Relaxed surfaces of Sc2Zr2N3 (C2/m)

Miller indices refer to the conventional cell with roughly a = 10.7 Å, b = 3.3 Å, c = 5.6 Å, beta = 100.8°. A slab's termination, or an adsorbate's site, needn't be the most stable one. Unless it was free, the lattice is the bulk crystal's, which may come from another functional.

A (31-1) slab (12 N, 8 Sc and 8 Zr atoms), relaxed in RPBE:
28
Lattice="6.5005 0 0 -3.1264 6.4705 0 0 0 22.1205" pbc="T T F"
N 0.065 3.232 7.501
N 6.48 0.013 7.562
Zr 5.053 1.696 7.577
N 3.346 3.234 7.605
Sc 1.647 1.674 7.697
Zr -1.636 4.793 7.72
Sc 1.766 4.817 7.693
Zr 0.086 3.26 9.833
N 1.655 1.625 9.889
Sc 3.259 3.26 9.942
N -1.57 4.857 9.904
N 1.737 4.853 9.883
Sc -3.109 6.456 9.914
Zr 0.049 6.411 9.974
Zr 1.758 4.922 12.147
N 0.004 0.006 12.217
N 3.197 0.01 12.237
Sc 1.675 1.603 12.179
N 3.279 3.237 12.232
Sc -1.584 4.877 12.206
Zr 4.848 1.603 12.287
Sc 3.168 0.046 14.428
Zr 0.069 0.07 14.401
Sc 3.288 3.189 14.423
N 1.588 1.628 14.516
Zr -0.119 3.167 14.544
N 4.869 1.63 14.619
N -1.546 4.85 14.558

A (31-1) slab with CO added as an adsorbate (1 C, 12 N, 1 O, 8 Sc and 8 Zr atoms), relaxed in RPBE with the first 14 atoms held:
30
Lattice="6.5005 0 0 -3.1264 6.4705 0 0 0 22.1205" pbc="T T F"
N 6.48 0.013 6.312
Zr 5.053 1.696 6.327
N 0.065 3.232 6.251
Sc 1.647 1.674 6.447
N 3.346 3.234 6.355
Sc 1.766 4.817 6.443
Zr -1.636 4.793 6.47
N 1.655 1.625 8.639
Zr 0.086 3.26 8.583
N 1.737 4.853 8.633
Sc 3.259 3.26 8.692
N -1.57 4.857 8.654
Zr 0.049 6.411 8.724
Sc -3.109 6.456 8.664
Sc 1.66 1.598 10.921
Sc -1.574 4.871 10.93
N 3.198 0.012 11.001
Zr 4.816 1.603 11.01
N 3.313 3.221 10.99
Zr 1.74 4.871 10.972
N 3.367 6.464 10.992
Zr 0.045 0.039 13.131
Sc 3.164 0.032 13.153
N 1.583 1.582 13.217
N 4.922 1.677 13.209
Sc 3.273 3.231 13.236
N -1.538 4.856 13.284
C 1.698 4.892 13.303
Zr 0.032 3.258 13.407
O 1.691 4.11 14.517

A (31-1) slab with CO added as an adsorbate (1 C, 12 N, 1 O, 8 Sc and 8 Zr atoms), relaxed in RPBE with the first 14 atoms held:
30
Lattice="6.5005 0 0 -3.1264 6.4705 0 0 0 22.1205" pbc="T T F"
N 6.48 0.013 6.312
Zr 5.053 1.696 6.327
N 0.065 3.232 6.251
Sc 1.647 1.674 6.447
N 3.346 3.234 6.355
Sc 1.766 4.817 6.443
Zr -1.636 4.793 6.47
N 1.655 1.625 8.639
Zr 0.086 3.26 8.583
N 1.737 4.853 8.633
Sc 3.259 3.26 8.692
N -1.57 4.857 8.654
Zr 0.049 6.411 8.724
Sc -3.109 6.456 8.664
Sc 1.648 1.583 10.927
Sc -1.577 4.86 10.934
N 3.19 0.001 11.008
Zr 4.837 1.618 11.011
N 3.296 3.202 10.983
Zr 1.754 4.879 10.977
N 3.357 6.458 11.021
Sc 3.145 0.019 13.143
Sc 3.263 3.22 13.222
C 1.65 4.838 13.185
Zr 3.392 6.401 13.223
N 1.529 1.585 13.288
N 4.878 1.621 13.284
N -1.53 4.817 13.252
Zr -0.067 3.143 13.398
O 2.283 4.72 14.456

A (31-1) slab (15 N, 10 Sc and 10 Zr atoms), relaxed in r2SCAN:
35
Lattice="6.4431 0 0 -3.111 6.4152 0 0 0 24.3353" pbc="T T F"
Zr 4.999 1.675 7.55
N 0.066 3.202 7.498
N 6.428 0.01 7.569
N 3.313 3.207 7.609
Sc 1.629 1.666 7.687
Zr -1.62 4.76 7.705
Sc 1.738 4.775 7.683
Zr 0.075 3.227 9.821
N 1.64 1.61 9.868
Sc 3.235 3.22 9.912
N -1.576 4.808 9.87
N 1.719 4.814 9.853
Sc -3.097 6.408 9.878
Zr 0.03 6.358 9.924
Zr 1.724 4.857 12.057
N 3.327 6.413 12.145
N 3.179 0.009 12.191
Sc 1.651 1.572 12.165
N 3.253 3.211 12.168
Sc -1.588 4.85 12.171
Zr 4.782 1.565 12.279
Zr 0.032 0.064 14.411
Sc 3.271 3.201 14.423
Sc 3.16 0.014 14.457
N 1.638 1.614 14.465
N 4.787 1.608 14.482
Zr -0.013 3.195 14.514
N -1.577 4.811 14.467
Zr 1.682 1.661 16.631
Sc -1.566 4.756 16.649
Sc 4.767 1.647 16.652
N 3.193 3.215 16.726
N -0.003 3.22 16.837
Zr 1.507 4.746 16.786
N 0.078 6.412 16.766

A (101) slab (15 N, 10 Sc and 10 Zr atoms), relaxed in r2SCAN:
35
Lattice="3.2371 0 0 0 12.9904 0 0 0 24.0884" pbc="T T F"
N 1.619 8.162 7.436
N 1.619 1.711 7.536
Zr 0 3.124 7.621
Zr 0 6.718 7.58
Sc 0 9.82 7.567
N 1.619 11.417 7.564
Sc 0 12.939 7.62
N 0 3.273 9.724
N 0 0.038 9.757
Sc 1.619 1.62 9.807
Sc 1.619 4.914 9.819
N 0 6.513 9.763
Zr 1.619 8.083 9.807
Zr 1.619 11.486 9.844
Zr 0 3.369 12.015
N 1.619 4.926 11.985
Sc 0 6.514 11.957
N 1.619 8.132 12.044
Sc 0 9.75 12.132
N 1.619 11.339 12.104
Zr 0 12.895 12.073
Zr 1.619 4.779 14.244
Sc 1.619 1.654 14.281
N 0 3.237 14.331
Zr 1.619 8.182 14.281
N 0 9.751 14.326
Sc 1.619 11.351 14.269
N 0 0.001 14.365
Zr 0 0.15 16.467
Sc 0 3.326 16.468
N 1.619 4.847 16.525
Sc 0 6.445 16.521
Zr 0 9.547 16.508
N 1.619 1.564 16.552
N 1.619 8.102 16.652

A (001) slab (9 N, 6 Sc and 6 Zr atoms), relaxed in r2SCAN:
21
Lattice="3.2371 0 0 -1.6186 5.3553 0 0 0 29.9155" pbc="T T F"
Zr 1.619 4.357 7.614
N 0 3.039 8.172
Sc 1.619 1.533 8.825
N 0 0.018 9.426
Sc 0 3.9 10.214
N 1.619 2.426 10.817
Zr 0 1.062 11.483
Zr 1.619 3.249 12.969
N 0 1.856 13.62
Sc 1.619 0.41 14.313
N 1.619 4.282 14.958
Sc 0 2.798 15.602
N 1.619 1.351 16.296
Zr 1.619 5.314 16.946
Zr 1.619 2.146 18.433
N 0 0.781 19.099
Sc 0 4.663 19.701
N 1.619 3.19 20.49
Sc 0 1.674 21.09
N 1.619 0.168 21.743
Zr 1.619 4.206 22.301

A (51-2) slab (21 N, 14 Sc and 14 Zr atoms), relaxed in r2SCAN:
49
Lattice="7.1297 0 0 2.0765 8.2848 0 0 0 25.8127" pbc="T T F"
Sc 2.079 7.382 7.631
N 7.204 6.674 7.822
Zr 5.056 6.147 8.043
N 2.814 5.458 8.11
Zr 7.853 4.743 8.259
N 5.694 4.162 8.569
Sc 3.625 3.514 8.803
Sc 6.337 2.124 9.231
N 4.29 1.435 9.327
Zr 2.155 0.669 9.498
N 7.111 0.005 9.578
Zr 7.046 7.704 9.746
N 4.95 6.847 10.07
Sc 2.865 6.183 10.313
Sc 5.648 4.777 10.783
N 3.56 4.123 10.896
Zr 1.418 3.335 11.213
N 6.39 2.701 11.325
Zr 4.229 2.053 11.472
N 2.109 1.291 11.705
Sc 7.175 0.629 11.877
Sc 4.882 7.505 12.271
N 2.811 6.829 12.459
Zr 7.81 6.096 12.795
N 5.66 5.428 12.906
Zr 3.51 4.759 13.018
N 1.379 4.027 13.353
Sc 6.438 3.35 13.542
Sc 2.069 1.941 13.936
N 7.135 1.279 14.108
Zr 5.015 0.518 14.341
N 4.929 8.154 14.488
Zr 2.772 7.52 14.6
N 7.76 6.733 14.916
Sc 5.672 6.078 15.029
Sc 1.325 4.673 15.5
N 6.37 4.009 15.743
Zr 4.274 3.152 16.067
N 2.132 2.566 16.235
Zr 7.089 1.901 16.314
N 4.953 1.135 16.486
Sc 2.907 0.447 16.582
Sc 7.695 7.342 17.01
N 5.626 6.694 17.244
Zr 3.467 6.112 17.554
N 1.376 5.398 17.703
Zr 6.264 4.709 17.77
N 4.116 4.182 17.991
Sc 2.111 3.474 18.182

A (203) slab (21 N, 14 Sc and 14 Zr atoms), relaxed in r2SCAN:
49
Lattice="3.2371 0 0 -1.6186 17.9902 0 0 0 25.9339" pbc="T T F"
Zr 1.619 17.475 7.633
N 0 16.046 7.745
Sc 1.619 14.379 8.016
N 0 12.855 8.141
Sc 1.619 11.297 8.304
N 0 9.646 8.381
Zr 1.619 8.238 8.712
Zr 1.619 4.75 9.189
N 0 3.324 9.308
Sc 1.619 1.656 9.507
N 1.619 17.986 9.64
Sc 0 16.328 9.993
N 1.619 14.739 10.129
Zr 0 13.23 10.384
Zr 0 9.878 10.751
N 1.619 8.327 10.9
Sc 0 6.745 11.147
N 1.619 5.113 11.272
Sc 0 3.488 11.53
N 1.619 1.911 11.688
Zr 0 0.396 11.925
Zr 1.619 14.912 12.42
N 0 13.38 12.642
Sc 1.619 11.81 12.863
N 0 10.204 12.967
Sc 1.619 8.598 13.07
N 0 7.028 13.292
Zr 1.619 5.497 13.514
Zr 1.619 2.022 14.009
N 0 0.507 14.246
Sc 0 16.921 14.404
N 1.619 15.296 14.662
Sc 0 13.663 14.787
N 1.619 12.082 15.034
Zr 0 10.53 15.183
Zr 0 7.178 15.55
N 1.619 5.669 15.805
Sc 0 4.08 15.941
N 1.619 2.422 16.294
Sc 0 0.762 16.427
N 0 17.084 16.626
Zr 1.619 15.659 16.745
Zr 1.619 12.17 17.222
Sc 1.619 9.111 17.63
N 0 10.763 17.553
N 0 7.553 17.793
Sc 1.619 6.03 17.918
N 0 4.362 18.189
Zr 1.619 2.934 18.301

A (201) slab (12 N, 8 Sc and 8 Zr atoms), relaxed in r2SCAN:
28
Lattice="3.2371 0 0 -1.6186 8.4388 0 0 0 27.9664" pbc="T T F"
Zr 1.619 4.223 7.596
N 0 5.661 7.854
Sc 1.619 7.192 8.339
N 1.619 0.19 8.845
Sc 0 1.762 9.151
N 1.619 3.375 9.575
Zr 0 4.874 10.081
Zr 0 8.221 11.002
N 0 1.265 11.327
Sc 1.619 2.806 11.73
N 0 4.347 12.239
Sc 1.619 5.92 12.723
N 0 7.463 13.148
Zr 0 0.514 13.549
Zr 0 3.844 14.417
N 1.619 5.335 14.819
Sc 0 6.877 15.244
N 0 0.012 15.727
Sc 1.619 1.553 16.237
N 0 3.094 16.639
Zr 1.619 4.577 16.964
Zr 1.619 7.924 17.885
N 1.619 0.984 18.391
Sc 0 2.597 18.815
N 1.619 4.169 19.122
Sc 0 5.606 19.627
N 1.619 7.137 20.113
Zr 1.619 0.135 20.37

A (20-3) slab (18 N, 12 Sc and 12 Zr atoms), relaxed in r2SCAN:
42
Lattice="3.2371 0 0 1.6186 15.9577 0 0 0 27.2033" pbc="T T F"
Zr 3.237 9.347 7.59
Sc 1.619 12.005 8.091
N 1.619 8.253 8.539
N 3.237 10.907 9.034
Zr 1.619 4.269 9.435
N 1.619 13.443 9.635
Sc 3.237 7.075 9.674
Sc 1.619 9.713 10.19
N 3.237 3.241 10.401
Zr 3.237 12.513 10.62
N 1.619 5.857 10.783
Zr 1.619 15.102 11.088
N 3.237 8.583 11.279
Sc 1.619 2.016 11.552
Sc 3.237 4.756 12.021
N 3.237 14.09 12.242
Zr 1.619 7.542 12.353
N 3.237 0.87 12.638
Zr 3.237 10.133 13.013
N 1.619 3.586 13.108
Sc 1.619 12.95 13.495
Sc 3.237 15.662 13.708
N 1.619 9.067 14.096
Zr 3.237 2.521 14.19
N 3.237 11.784 14.566
Zr 1.619 5.112 14.851
N 1.619 14.522 14.961
Sc 3.237 7.898 15.182
Sc 1.619 10.638 15.652
N 3.237 4.071 15.924
Zr 3.237 13.51 16.116
N 1.619 6.797 16.421
Zr 3.237 0.141 16.583
N 3.237 9.413 16.803
Sc 1.619 2.941 17.013
Sc 3.237 5.579 17.529
N 3.237 15.169 17.568
Zr 1.619 8.385 17.768
N 3.237 1.747 18.17
N 1.619 4.401 18.664
Sc 1.619 0.649 19.112
Zr 3.237 3.307 19.614

A (310) slab (15 N, 10 Sc and 10 Zr atoms), relaxed in r2SCAN:
35
Lattice="5.5708 0 0 1.0322 7.1548 0 0 0 26.413" pbc="T T F"
Zr 4.171 1.105 7.476
N 4.95 2.927 7.899
Sc 5.682 4.986 8.259
N 5.573 0.028 8.427
Sc 1.03 2.107 8.91
N 1.884 4.178 9.116
Zr 2.775 6.129 9.326
Zr 3.788 3.172 9.792
N 4.729 5.238 10.18
Sc 4.66 0.133 10.544
N 5.572 2.199 10.84
Sc 0.908 4.279 11.152
N 1.918 6.319 11.398
Zr 1.755 1.176 11.801
Zr 3.829 5.419 12.217
N 3.697 0.267 12.589
Sc 4.643 2.323 12.908
N 5.571 4.394 13.207
Sc 6.499 6.465 13.505
N 0.841 1.366 13.824
Zr 1.741 3.368 14.196
Zr 2.784 0.457 14.612
N 3.653 2.469 15.015
Sc 4.663 4.509 15.261
N 5.57 6.589 15.573
Sc 5.45 1.499 15.869
N 0.842 3.55 16.233
Zr 1.783 5.616 16.621
Zr 2.795 2.659 17.087
N 3.686 4.61 17.297
Sc 4.54 6.68 17.503
N 4.536 1.605 17.986
Sc 5.459 3.802 18.154
N 6.192 5.861 18.514
Zr 0.368 0.528 18.937

A (10-1) slab (12 N, 8 Sc and 8 Zr atoms), relaxed in r2SCAN:
28
Lattice="3.2371 0 0 0 11.0793 0 0 0 25.5162" pbc="T T F"
Zr 1.619 4.613 7.66
Sc 0 7.327 7.709
N 0 3.7 8.761
N 1.619 6.402 8.817
N 0 9.002 8.987
Sc 1.619 2.694 10.101
Zr 1.619 8.252 10.116
Zr 0 10.884 10.139
Sc 0 5.418 10.151
N 0 1.751 11.382
N 1.619 4.483 11.419
N 1.619 10.069 11.453
Sc 1.619 0.78 12.637
Zr 0 3.624 12.637
Zr 1.619 6.323 12.879
Sc 0 9.167 12.879
N 0 5.465 14.097
N 1.619 8.197 14.134
N 0 10.958 14.063
Zr 0 1.695 15.4
Sc 1.619 4.53 15.365
Sc 0 7.253 15.415
Zr 1.619 10.142 15.377
N 1.619 0.945 16.529
N 0 3.545 16.699
N 1.619 6.247 16.755
Sc 1.619 2.621 17.807
Zr 0 5.335 17.857

A (20-1) slab (12 N, 8 Sc and 8 Zr atoms), relaxed in r2SCAN:
28
Lattice="3.2371 0 0 1.6186 6.9436 0 0 0 30.7817" pbc="T T F"
Sc 1.619 0.386 7.716
N 1.619 2.447 8.244
Zr 1.619 4.643 8.585
N 1.619 6.935 9.052
Zr 3.237 2.185 9.565
N 3.237 4.375 10.136
Sc 3.237 6.47 10.645
Sc 1.619 4.056 11.746
N 1.619 6.176 12.214
Zr 3.237 1.43 12.864
N 3.237 3.639 13.287
Zr 3.237 5.845 13.706
N 1.619 1.09 14.364
Sc 1.619 3.229 14.847
Sc 3.237 0.751 15.935
N 3.237 2.89 16.418
Zr 3.237 5.079 17.075
N 1.619 0.342 17.494
Zr 1.619 2.551 17.918
N 1.619 4.748 18.568
Sc 1.619 6.868 19.035
Sc 3.237 4.454 20.137
N 3.237 6.549 20.646
Zr 1.619 1.795 21.217
N 1.619 3.989 21.73
Zr 1.619 6.281 22.196
N 3.237 1.534 22.538
Sc 3.237 3.595 23.066

A (40-3) slab (21 N, 14 Sc and 14 Zr atoms), relaxed in r2SCAN:
49
Lattice="3.2371 0 0 1.6186 17.6988 0 0 0 27.7745" pbc="T T F"
Sc 3.237 7.489 7.704
Zr 1.619 4.788 8.064
N 3.237 9.347 8.707
N 1.619 6.736 8.931
N 3.237 4.046 9.28
Sc 1.619 14.187 9.378
Zr 3.237 11.378 9.576
Zr 1.619 8.764 9.936
Sc 3.237 5.954 10.404
N 1.619 16.042 10.397
N 3.237 13.485 10.586
Sc 1.619 3.244 10.76
N 1.619 10.749 11.01
Zr 3.237 0.395 11.245
Zr 3.237 15.481 11.619
N 1.619 5.203 11.796
Sc 1.619 12.655 12.011
N 3.237 2.497 12.165
Sc 3.237 10.055 12.508
N 3.237 17.485 12.665
Zr 1.619 7.219 12.942
Zr 3.237 4.539 13.133
N 3.237 12.008 13.467
Sc 1.619 1.737 13.564
N 1.619 9.276 13.887
Sc 1.619 16.815 14.211
N 3.237 6.544 14.308
Zr 3.237 14.013 14.641
Zr 1.619 11.333 14.833
N 3.237 1.067 15.11
Sc 3.237 8.497 15.267
N 3.237 16.055 15.609
Sc 1.619 5.897 15.764
N 1.619 13.349 15.978
Zr 3.237 3.071 16.156
Zr 1.619 0.458 16.529
N 1.619 7.803 16.764
Sc 1.619 15.308 17.015
N 3.237 5.067 17.189
N 1.619 2.51 17.377
Sc 3.237 12.598 17.37
Zr 1.619 9.788 17.838
Zr 3.237 7.174 18.199
Sc 1.619 4.365 18.396
N 3.237 14.506 18.494
N 1.619 11.816 18.843
N 3.237 9.205 19.067
Zr 1.619 13.763 19.71
Sc 3.237 11.063 20.071
